Relaxed structures from a DFT study of these cases:
- an O vacancy with added N near the interface of amorphous HfO2 on amorphous InGa3Zn2O8
- an O vacancy near the interface of amorphous HfO2 on amorphous InGa3Zn2O8

They can include metastable forms and reference structures, such as a clean host or a free molecule. Learned potentials proposed many of the starting structures, and made any amorphous part.

A periodic cell (Ga30Hf40In10NO159Zn20, charge +2, net moment 1 μB), relaxed in r2SCAN:
260
Lattice="11 0 0 0 11 0 0 0 25.96" pbc="T T T"
O 6.345 8.367 -0.002
Ga 0.89 4.829 0.231
O 0.657 1.316 0.365
Ga 1.846 9.335 0.556
O 4.548 5.725 0.724
O 4.301 10.973 0.657
O 0.614 7.991 0.787
O 3.493 8.448 0.907
Zn 4.786 1.873 0.999
O 10.293 5.814 0.959
In 9.743 2.436 1.091
O 7.71 9.953 1.331
Zn 7.295 0.844 1.73
O 1.862 5.492 1.708
O 7.203 5.863 1.718
Zn 7.108 7.964 1.804
In 9.802 9.82 1.839
O 1.046 10.344 1.924
Ga 1.42 1.285 2.122
O 6.244 2.602 2.141
Zn 5.754 4.559 2.119
Ga 4.523 9.762 2.1
O 3.175 2.014 2.175
Ga 0.531 6.766 2.282
O 9.082 7.783 2.315
O 0.61 3.032 2.365
O 9.352 0.86 2.463
Ga 8.919 5.588 2.532
In 3.49 6.759 2.472
O 8.903 3.707 2.556
Zn 2.673 3.823 2.722
O 5.253 8.067 2.865
O 5.783 0.043 2.986
O 1.726 7.856 3.16
O 4.272 4.897 3.385
O 3.357 10.159 3.475
Zn 7.577 2.831 3.641
O 10.607 5.788 3.568
Zn 4.073 0.998 3.704
Ga 1.519 9.662 3.732
Ga 0.201 4.064 3.878
O 1.187 0.751 4.046
O 10.323 9.642 3.99
O 8.18 6.055 4.274
In 10.094 0.797 4.493
In 9.085 7.942 4.481
Ga 6.758 10.633 4.473
O 1.927 4.262 4.579
Ga 5.471 7.87 4.722
O 7.123 8.871 4.687
O 8.017 0.981 4.916
O 3.492 6.897 4.869
O 10.273 2.956 5.017
O 6.615 3.555 5.093
O 3.698 1.99 5.245
Ga 3.494 5.05 5.178
Ga 7.223 5.189 5.532
O 1.65 9.328 5.597
O 5.894 6.419 5.729
O 5.877 0.214 5.983
In 1.923 1.257 5.994
Ga 2.782 8.026 6.114
Zn 5.069 2.906 6.162
O 9.753 7.889 6.447
O 4.597 8.676 6.37
O 10.834 0.313 6.517
Ga 7.439 1.122 6.75
Zn 0.028 9.305 6.654
Ga 10.461 3.394 6.785
O 4.089 4.531 6.871
Ga 4.752 10.37 7.132
O 1.057 2.631 7.323
O 10.522 5.134 7.3
O 7.924 5.205 7.266
O 3.054 0.047 7.386
Zn 5.666 7.197 7.437
O 9.082 2.311 7.512
O 6.288 2.323 7.567
Ga 9.117 6.622 7.616
O 2.067 7.404 7.693
O 8.3 10.758 7.754
Ga 9.933 0.629 8.128
Zn 0.945 5.877 8.221
O 7.417 7.642 8.231
In 7.708 3.603 8.618
O 0.411 9.8 8.633
O 5.769 10.417 8.666
Ga 4.222 4.649 8.803
Ga 7.45 9.416 8.835
O 4.585 6.623 8.948
Ga 2.2 10.337 8.86
Zn 1.786 2.627 9.024
Zn 5.429 1.548 9.216
O 3.782 2.864 9.198
O 10.219 6.915 9.198
Ga 2.858 7.395 9.43
O 3.476 9.172 9.506
O 2.383 5.471 9.572
O 6.053 4.567 9.683
O 9.979 1.025 9.94
O 1.979 0.753 9.974
O 7.192 2.027 9.996
Ga 10.72 8.682 9.983
O 8.948 9.36 10.093
In 6.357 6.605 10.241
O 8.861 4.199 10.409
O 6.415 8.784 10.489
O 1.355 7.861 10.616
Ga 4.875 9.888 10.615
Ga 9.585 5.891 10.671
O 1.168 3.15 10.773
O 4.833 0.713 10.881
Ga 8.376 0.94 10.853
Zn 0.499 0.394 11.092
O 8.199 6.892 11.214
In 3.26 1.995 11.277
Ga 1.88 4.851 11.341
Zn 7.136 3.51 11.41
O 3.507 4.019 11.747
O 0.036 5.343 11.651
Ga 7.964 8.828 11.653
O 0.019 9.591 11.873
In 10.29 3.195 11.97
O 5.32 6.429 12.046
O 7.67 10.745 12.058
O 8.393 2.171 12.338
O 4.424 9.238 12.291
Ga 1.097 8.048 12.5
O 10.884 1.247 12.703
Ga 4.773 4.847 12.694
O 2.146 6.299 12.831
O 2.64 0.985 12.991
O 6.058 3.505 13.031
Zn 5.699 8.019 13.142
O 1.154 3.645 13.438
O 10.546 7.378 13.375
O 7.593 8.363 13.381
Zn 3.414 10.26 13.439
Zn 10.182 10.492 13.385
Hf 7.277 1.077 13.716
O 9.573 4.382 13.678
Hf 0.268 5.522 13.844
O 1.998 8.542 14.104
Hf 1.267 1.841 14.182
O 4.453 5.149 14.516
Zn 8.889 7.408 14.468
O 8.688 10.956 14.578
Hf 3.207 6.856 14.69
N 5.372 1.022 14.858
O 4.939 7.953 14.939
O 6.044 10.834 15.07
O 0.361 10.889 15.119
O 7.728 2.516 15.157
Hf 6.027 3.87 15.156
O 10.507 2.334 15.312
O 3.226 10.365 15.317
O 1.699 5.664 15.363
O 7.317 5.214 15.576
O 10.136 5.901 15.628
Hf 9.237 4.023 15.692
O 2.525 2.095 15.805
Hf 9.659 0.77 16.117
O 8.015 7.969 16.111
Hf 1.53 9.491 16.076
Hf 6.147 8.746 16.4
O 2.679 7.69 16.615
Hf 4.064 0.567 16.661
O 10.988 8.13 16.721
O 5.474 3.86 17.048
O 0.054 4.023 17.03
Hf 0.713 6.242 17.059
Hf 1.838 3.074 17.417
O 10.112 10.382 17.529
O 8.499 4.292 17.602
O 5.536 7.209 17.551
O 4.765 9.715 17.624
O 2.284 10.568 17.645
O 5.795 1.118 17.666
Hf 6.909 5.586 17.801
Hf 9.121 8.506 17.772
O 9.327 1.812 17.852
O 7.416 9.707 17.9
O 2.259 4.944 18.047
O 3.429 1.979 18.189
Hf 3.676 8.022 18.439
O 0.818 1.847 18.624
O 8.23 6.851 18.661
Hf 5.311 2.832 18.851
Hf 10.034 3.633 18.852
O 10.754 5.759 18.851
O 1.665 7.58 18.998
Hf 10.108 0.485 19.239
Hf 6.496 0.005 19.31
O 6.077 4.766 19.402
Hf 2.682 0.482 19.528
O 10.122 8.4 19.565
O 3.864 6.47 19.699
O 6.968 2.071 19.799
Hf 1.777 5.668 19.955
O 3.303 9.459 20
O 4.668 0.901 20.09
O 0.798 10.735 20.13
O 8.425 10.805 20.139
O 8.81 4.521 20.174
O 0.738 3.932 20.28
Hf 9.463 6.464 20.43
O 9.81 2.129 20.491
O 4.243 3.426 20.487
Hf 0.902 8.748 20.582
O 6.184 9.741 20.942
O 2.336 1.669 21.18
Hf 4.77 5.306 21.214
Hf 7.688 3.23 21.324
O 0.407 6.763 21.276
O 8.09 7.667 21.315
Hf 0.519 2.381 21.574
O 2.674 5.576 21.755
Hf 8.158 9.604 21.836
Hf 4.395 9.024 21.875
O 10.321 9.469 21.949
O 6.671 4.873 21.974
O 5.337 7.172 22.022
Hf 4.243 2.019 22.066
O 2.327 8.404 22.105
O 9.156 5.646 22.411
O 6.263 2.124 22.501
O 4.194 10.941 22.513
O 4.277 3.985 22.934
Hf 7.278 6.646 22.943
O 8.732 2.823 22.993
O 0.493 3.538 23.145
Hf 1.663 6.736 23.115
O 0.441 0.959 23.225
O 7.29 8.669 23.511
O 8.721 10.747 23.5
Hf 10.714 10.159 23.78
Hf 9.641 4.431 23.948
O 3.196 1.705 24.036
O 0.345 8.188 23.953
O 4.326 8.905 24
Hf 7.125 2.179 24.431
O 3.143 6.362 24.407
O 0.349 5.787 24.54
O 5.844 5.953 24.465
Hf 3.936 10.84 24.565
O 6.084 0.282 24.662
Hf 1.289 2.192 24.674
O 8.565 6.439 24.694
Hf 4.173 4.475 24.835
O 1.929 10.258 24.935
O 8.047 3.881 25.141
Hf 7.53 9.964 25.169
O 5.439 2.974 25.406
Hf 4.685 7.448 25.369
Hf 10.225 7.354 25.415
O 10.698 3.484 25.534
O 2.354 3.821 25.488
O 9.646 9.403 25.527
Zn 7.216 5.466 25.83
O 8.222 1.222 25.878

A periodic cell (Ga30Hf40In10NO159Zn20, charge +3, net moment 2 μB), relaxed in r2SCAN:
260
Lattice="11 0 0 0 11 0 0 0 25.96" pbc="T T T"
O 6.345 8.349 0.007
Ga 0.883 4.788 0.273
O 0.653 1.29 0.366
Ga 1.851 9.307 0.564
O 4.548 5.695 0.738
O 4.3 10.955 0.663
O 0.626 7.958 0.788
O 3.5 8.428 0.917
Zn 4.793 1.854 1.007
O 10.294 5.78 0.977
In 9.725 2.428 1.088
O 7.714 9.934 1.338
Zn 7.295 0.827 1.732
O 1.87 5.482 1.728
O 7.211 5.851 1.723
Zn 7.122 7.948 1.807
In 9.813 9.815 1.833
O 1.055 10.329 1.92
Ga 1.428 1.283 2.112
O 6.251 2.593 2.147
Zn 5.765 4.548 2.14
Ga 4.533 9.748 2.105
O 3.183 2.008 2.173
O 0.621 3.041 2.34
Ga 0.54 6.76 2.296
O 9.107 7.776 2.3
O 9.356 0.851 2.451
Ga 8.929 5.576 2.535
In 3.494 6.752 2.49
O 8.912 3.695 2.568
Zn 2.699 3.812 2.737
O 5.266 8.059 2.864
O 5.792 0.037 2.984
O 1.732 7.855 3.17
O 4.285 4.894 3.403
O 3.371 10.152 3.48
Zn 7.582 2.818 3.646
O 10.613 5.787 3.581
Zn 4.085 0.991 3.701
Ga 1.531 9.664 3.727
Ga 0.22 4.064 3.861
O 1.202 0.759 4.025
O 10.338 9.646 3.986
O 8.183 6.075 4.261
In 10.109 0.806 4.471
In 9.101 7.95 4.466
Ga 6.777 10.643 4.467
O 1.938 4.254 4.591
Ga 5.492 7.882 4.717
O 7.142 8.882 4.689
O 8.031 1.002 4.896
O 3.501 6.901 4.873
O 10.31 2.956 5.01
O 6.632 3.569 5.096
O 3.714 2.005 5.23
Ga 3.499 5.058 5.188
Ga 7.232 5.209 5.518
O 1.675 9.349 5.595
O 5.9 6.432 5.729
O 5.9 0.241 5.973
In 1.936 1.278 5.973
Ga 2.804 8.045 6.106
Zn 5.079 2.922 6.151
O 9.759 7.917 6.439
O 4.617 8.698 6.362
O 10.862 0.324 6.478
Zn 0.049 9.317 6.634
Ga 7.458 1.16 6.729
Ga 10.499 3.417 6.768
O 4.097 4.542 6.885
Ga 4.77 10.397 7.115
O 7.947 5.247 7.246
O 1.068 2.619 7.342
O 10.556 5.154 7.293
O 3.082 0.091 7.38
Zn 5.679 7.227 7.427
O 9.103 2.339 7.475
O 6.303 2.354 7.557
Ga 9.156 6.638 7.6
O 2.108 7.419 7.693
O 8.328 10.808 7.742
Ga 9.984 0.668 8.077
Zn 0.986 5.9 8.202
O 7.419 7.668 8.254
In 7.742 3.635 8.569
O 0.46 9.822 8.604
O 5.785 10.448 8.653
Ga 4.244 4.678 8.807
Ga 7.472 9.463 8.804
Ga 2.234 10.372 8.849
Zn 1.832 2.63 9.027
O 4.625 6.645 8.959
Zn 5.452 1.563 9.206
O 3.824 2.895 9.229
O 10.268 6.956 9.171
Ga 2.889 7.428 9.43
O 3.509 9.201 9.496
O 2.423 5.504 9.578
O 6.109 4.601 9.709
O 10.104 1.081 9.877
O 2.028 0.767 9.997
O 7.231 2.039 9.956
Ga 10.761 8.72 9.952
O 8.986 9.403 10.03
In 6.413 6.673 10.216
O 8.921 4.259 10.319
O 6.466 8.872 10.514
Ga 9.637 5.932 10.633
O 1.387 7.897 10.621
Ga 4.887 9.92 10.617
Ga 8.495 1.005 10.732
O 1.242 3.188 10.783
O 4.88 0.744 10.901
Zn 0.565 0.394 11.136
O 8.261 6.941 11.2
In 3.293 2.022 11.303
Zn 7.138 3.631 11.299
Ga 1.936 4.906 11.343
O 0.075 5.379 11.646
Ga 8.045 8.861 11.605
O 3.544 4.047 11.789
In 10.385 3.262 11.929
O 10.992 9.597 11.863
O 5.419 6.46 12.048
O 8.025 10.839 12.079
O 8.473 2.345 12.188
O 4.419 9.239 12.284
Ga 1.083 8.082 12.499
O 10.812 1.249 12.695
Ga 4.854 4.876 12.67
O 2.16 6.33 12.84
O 2.557 0.986 12.97
O 6.133 3.514 13.024
Zn 5.744 8.075 13.139
Zn 9.901 10.547 13.234
O 7.638 8.464 13.342
O 10.565 7.391 13.402
Zn 3.393 10.285 13.403
O 1.124 3.629 13.47
Hf 7.43 1.389 13.552
O 9.571 4.423 13.675
Hf 0.279 5.531 13.861
O 5.389 0.845 13.985
O 2.002 8.568 14.111
Hf 1.187 1.81 14.203
Zn 8.912 7.486 14.436
O 4.468 5.198 14.485
O 8.47 0.069 14.638
Hf 3.21 6.88 14.686
N 4.982 1.593 14.915
O 4.975 7.985 14.945
O 7.645 2.616 15.126
O 0.285 10.857 15.131
Hf 5.959 3.942 15.207
O 10.377 2.308 15.268
O 3.239 10.417 15.296
O 1.721 5.676 15.364
Hf 9.222 4.049 15.684
O 7.288 5.251 15.67
O 10.165 5.887 15.662
O 2.371 2.042 15.873
Hf 1.504 9.464 16.038
Hf 9.625 0.716 16.13
O 8.06 7.976 16.088
Hf 6.143 8.519 16.53
O 2.685 7.691 16.613
O 0.017 8.121 16.734
Hf 3.939 0.485 16.788
O 0.037 3.96 17.033
O 5.46 3.825 17.105
Hf 0.73 6.216 17.081
Hf 1.798 3.045 17.486
O 8.489 4.2 17.611
O 5.503 7.043 17.615
O 4.731 9.611 17.578
O 10.056 10.329 17.56
O 5.73 1.017 17.655
O 2.266 10.528 17.664
Hf 9.129 8.454 17.79
O 9.316 1.753 17.862
Hf 6.924 5.46 17.899
O 7.37 9.597 17.952
O 2.247 4.934 18.055
O 3.38 1.941 18.249
Hf 3.617 7.963 18.487
O 0.786 1.783 18.676
O 8.216 6.8 18.663
Hf 5.274 2.755 18.894
Hf 10.014 3.579 18.866
O 10.736 5.711 18.854
O 1.638 7.528 19.006
Hf 10.083 0.44 19.261
Hf 6.479 10.938 19.343
O 6.074 4.65 19.491
Hf 2.633 0.45 19.603
O 10.112 8.344 19.583
O 3.837 6.415 19.736
O 6.946 1.997 19.796
Hf 1.757 5.616 19.987
O 3.276 9.415 20.007
O 4.642 0.845 20.099
O 8.781 4.483 20.17
O 0.768 10.679 20.162
O 8.405 10.753 20.156
O 0.731 3.874 20.269
Hf 9.451 6.419 20.449
O 9.77 2.093 20.507
O 4.202 3.369 20.519
Hf 0.876 8.696 20.619
O 6.163 9.694 20.964
O 2.303 1.629 21.225
Hf 7.657 3.189 21.327
Hf 4.748 5.249 21.267
O 0.396 6.71 21.29
O 8.07 7.623 21.319
Hf 0.477 2.342 21.601
O 2.649 5.517 21.787
Hf 4.377 8.974 21.906
Hf 8.15 9.556 21.859
O 6.659 4.827 22.02
O 5.321 7.124 22.041
O 10.31 9.414 21.968
Hf 4.223 1.983 22.108
O 2.317 8.351 22.118
O 9.151 5.612 22.413
O 6.244 2.082 22.5
O 4.164 10.901 22.522
O 8.71 2.803 22.996
O 4.268 3.95 22.965
Hf 7.271 6.607 22.96
O 0.477 3.518 23.148
Hf 1.652 6.686 23.15
O 0.421 0.931 23.24
O 7.288 8.629 23.527
O 8.72 10.71 23.507
Hf 10.713 10.12 23.8
Hf 9.629 4.407 23.964
O 0.337 8.148 23.966
O 4.324 8.871 24.013
O 3.19 1.673 24.053
Hf 7.117 2.148 24.437
O 3.144 6.333 24.425
O 5.845 5.923 24.484
O 0.342 5.751 24.564
Hf 3.927 10.805 24.58
O 6.076 0.251 24.657
Hf 1.281 2.169 24.684
O 8.569 6.39 24.7
Hf 4.167 4.45 24.872
O 1.92 10.222 24.937
O 8.053 3.836 25.171
Hf 7.527 9.943 25.181
O 5.439 2.945 25.411
Hf 10.22 7.321 25.438
Hf 4.691 7.419 25.389
O 10.695 3.454 25.535
O 2.347 3.791 25.509
O 9.648 9.375 25.536
Zn 7.216 5.424 25.844
O 8.213 1.183 25.873

A periodic cell (Ga30Hf40In10NO159Zn20, charge +1), relaxed in r2SCAN:
260
Lattice="11 0 0 0 11 0 0 0 25.96" pbc="T T T"
O 6.342 8.375 0.013
Ga 0.896 4.83 0.231
O 0.655 1.308 0.371
Ga 1.851 9.329 0.565
O 4.55 5.725 0.742
O 4.305 10.967 0.663
O 0.611 7.992 0.797
O 3.494 8.443 0.919
Zn 4.793 1.867 1
O 10.299 5.813 0.966
In 9.747 2.431 1.093
O 7.721 9.95 1.341
Zn 7.303 0.841 1.731
O 1.865 5.487 1.713
O 7.207 5.856 1.725
Zn 7.113 7.959 1.808
In 9.811 9.814 1.845
O 1.055 10.339 1.934
Ga 1.423 1.278 2.128
O 6.252 2.595 2.146
Zn 5.758 4.552 2.127
Ga 4.527 9.755 2.104
O 3.179 2.006 2.174
Ga 0.536 6.761 2.287
O 9.084 7.777 2.325
O 0.615 3.024 2.372
O 9.365 0.857 2.47
Ga 8.925 5.587 2.537
In 3.496 6.748 2.484
O 8.913 3.704 2.56
Zn 2.673 3.813 2.724
O 5.257 8.061 2.872
O 5.789 0.037 2.983
O 1.733 7.853 3.161
O 4.274 4.878 3.391
O 3.366 10.154 3.483
Zn 7.592 2.822 3.646
O 10.614 5.783 3.574
Zn 4.081 0.994 3.707
Ga 1.53 9.656 3.743
Ga 0.2 4.056 3.883
O 10.329 9.637 3.996
O 1.2 0.746 4.054
O 8.187 6.051 4.278
In 10.106 0.79 4.505
In 9.09 7.937 4.489
Ga 6.766 10.631 4.468
O 1.926 4.247 4.583
Ga 5.478 7.868 4.728
O 7.131 8.869 4.688
O 8.025 0.978 4.913
O 3.488 6.872 4.868
O 10.274 2.949 5.021
O 6.621 3.555 5.087
O 3.706 2.009 5.232
Ga 3.496 5.029 5.185
Ga 7.232 5.184 5.537
O 1.65 9.299 5.6
O 5.9 6.414 5.728
O 5.878 0.214 5.97
In 1.934 1.28 5.999
Ga 2.778 7.995 6.12
Zn 5.083 2.903 6.163
O 4.594 8.66 6.355
O 10.857 0.318 6.524
O 9.75 7.885 6.454
Zn 0.033 9.296 6.663
Ga 7.454 1.106 6.753
Ga 10.464 3.387 6.792
O 4.102 4.524 6.877
Ga 4.755 10.354 7.115
O 1.078 2.657 7.324
O 10.527 5.13 7.292
O 7.933 5.191 7.266
O 3.065 0.052 7.366
Zn 5.661 7.18 7.442
O 9.092 2.296 7.514
O 6.3 2.312 7.56
Ga 9.126 6.612 7.628
O 2.073 7.36 7.692
O 8.328 10.742 7.731
Ga 9.957 0.61 8.149
O 7.413 7.619 8.23
Zn 0.94 5.85 8.253
In 7.721 3.589 8.62
O 0.423 9.781 8.617
O 5.795 10.377 8.624
Ga 4.215 4.643 8.819
Ga 7.467 9.401 8.812
Ga 2.201 10.349 8.845
Zn 1.767 2.618 9.047
O 4.589 6.609 8.957
Zn 5.431 1.526 9.191
O 3.784 2.865 9.205
O 10.247 6.904 9.198
Ga 2.847 7.384 9.441
O 3.479 9.155 9.434
O 2.389 5.462 9.599
O 6.067 4.555 9.698
O 1.962 0.759 9.948
O 10.029 1.014 9.948
O 7.191 1.996 9.985
Ga 10.744 8.699 10.003
O 8.957 9.311 10.04
In 6.353 6.602 10.253
O 8.88 4.2 10.377
O 6.428 8.797 10.495
O 1.377 7.878 10.64
Ga 4.844 9.837 10.589
Ga 9.604 5.886 10.667
O 4.776 0.658 10.784
O 1.184 3.145 10.798
Ga 8.43 0.992 10.863
Zn 0.592 0.4 11.214
O 8.203 6.873 11.202
In 3.28 1.995 11.285
Zn 7.107 3.551 11.382
Ga 1.898 4.838 11.382
Ga 7.992 8.799 11.623
O 0.043 5.332 11.655
O 3.538 4.008 11.784
O 10.981 9.588 11.871
In 10.281 3.218 12.003
O 5.302 6.441 12.048
O 7.971 10.722 12.11
O 4.34 9.183 12.246
O 8.339 2.249 12.319
Ga 1.087 8.089 12.532
O 10.731 1.233 12.732
Ga 4.792 4.863 12.742
O 2.416 0.917 12.841
O 2.147 6.28 12.846
O 6.141 3.609 13.072
Zn 5.675 8.05 13.125
Zn 9.783 10.538 13.198
O 10.528 7.359 13.343
O 1.103 3.611 13.446
O 7.581 8.357 13.354
Zn 3.707 10.527 13.383
O 5.214 0.892 13.584
O 9.558 4.43 13.696
Hf 7.208 1.252 13.764
Hf 0.277 5.523 13.86
Hf 1.182 1.78 14.191
O 1.952 8.473 14.171
Zn 8.9 7.425 14.444
O 4.439 5.131 14.559
Hf 3.206 6.853 14.707
O 8.445 10.944 14.703
O 4.962 7.961 14.945
N 5.417 1.415 14.984
O 7.804 2.579 15.228
Hf 5.942 3.762 15.21
O 3.249 10.435 15.236
O 0.302 10.905 15.167
O 10.473 2.35 15.311
O 1.715 5.636 15.38
Hf 9.21 4.061 15.709
O 7.288 5.151 15.683
O 10.166 5.932 15.651
O 2.477 2.092 15.771
Hf 1.559 9.515 16.004
Hf 9.599 0.782 16.099
O 8.059 7.934 16.109
Hf 6.154 8.57 16.489
Hf 4.119 0.655 16.556
O 2.688 7.671 16.627
O 0.027 8.161 16.753
O 0.067 4.024 17.046
O 5.454 3.86 17.136
Hf 0.736 6.26 17.062
Hf 1.848 3.084 17.39
O 4.766 9.675 17.502
O 9.997 10.377 17.535
O 5.525 7.107 17.61
O 2.307 10.545 17.62
O 5.816 1.082 17.704
O 8.537 4.26 17.669
Hf 6.935 5.487 17.832
Hf 9.137 8.477 17.774
O 9.364 1.813 17.872
O 7.378 9.607 17.958
O 2.274 4.946 18.059
O 3.45 1.99 18.151
Hf 3.662 8.032 18.443
O 0.859 1.849 18.628
O 8.239 6.813 18.675
Hf 5.307 2.793 18.894
Hf 10.081 3.613 18.869
O 10.786 5.757 18.871
O 1.678 7.584 19.024
Hf 10.12 0.47 19.225
Hf 6.516 10.982 19.319
Hf 2.69 0.476 19.462
O 6.136 4.686 19.493
O 10.126 8.381 19.581
O 3.877 6.466 19.711
O 6.986 2.036 19.827
Hf 1.794 5.662 19.959
O 3.363 9.463 19.986
O 4.668 0.905 20.092
O 0.821 10.707 20.091
O 8.444 10.785 20.142
O 8.865 4.497 20.221
O 0.769 3.925 20.309
Hf 9.472 6.455 20.434
O 9.848 2.098 20.5
O 4.209 3.424 20.502
Hf 0.893 8.741 20.59
O 6.198 9.743 20.97
O 2.339 1.624 21.175
Hf 4.777 5.298 21.226
Hf 7.667 3.246 21.314
O 0.414 6.754 21.297
O 8.101 7.667 21.331
Hf 0.541 2.363 21.573
O 2.686 5.581 21.771
Hf 8.168 9.604 21.843
Hf 4.405 9.021 21.873
O 6.671 4.877 22.024
O 5.345 7.171 22.034
O 10.334 9.477 21.957
Hf 4.229 2.003 22.063
O 2.336 8.409 22.102
O 9.161 5.663 22.439
O 6.249 2.125 22.511
O 4.207 10.933 22.526
O 4.273 3.977 22.946
O 8.72 2.826 22.985
Hf 7.286 6.652 22.959
Hf 1.672 6.741 23.115
O 0.452 0.951 23.239
O 0.491 3.521 23.157
O 7.295 8.675 23.527
O 8.729 10.748 23.512
Hf 10.721 10.158 23.791
Hf 9.648 4.417 23.94
O 3.194 1.696 24.043
O 0.351 8.188 23.959
O 4.327 8.898 24.009
Hf 7.124 2.179 24.425
O 3.144 6.359 24.423
O 0.355 5.784 24.542
O 5.843 5.953 24.484
Hf 3.941 10.832 24.569
O 6.088 0.282 24.672
Hf 1.292 2.189 24.681
O 8.558 6.451 24.719
Hf 4.176 4.475 24.839
O 1.933 10.25 24.946
O 8.057 3.875 25.145
Hf 7.537 9.965 25.177
O 5.445 2.975 25.414
Hf 10.229 7.348 25.416
Hf 4.687 7.446 25.379
O 10.703 3.485 25.544
O 2.36 3.816 25.497
O 9.652 9.4 25.538
Zn 7.221 5.453 25.837
O 8.225 1.22 25.881
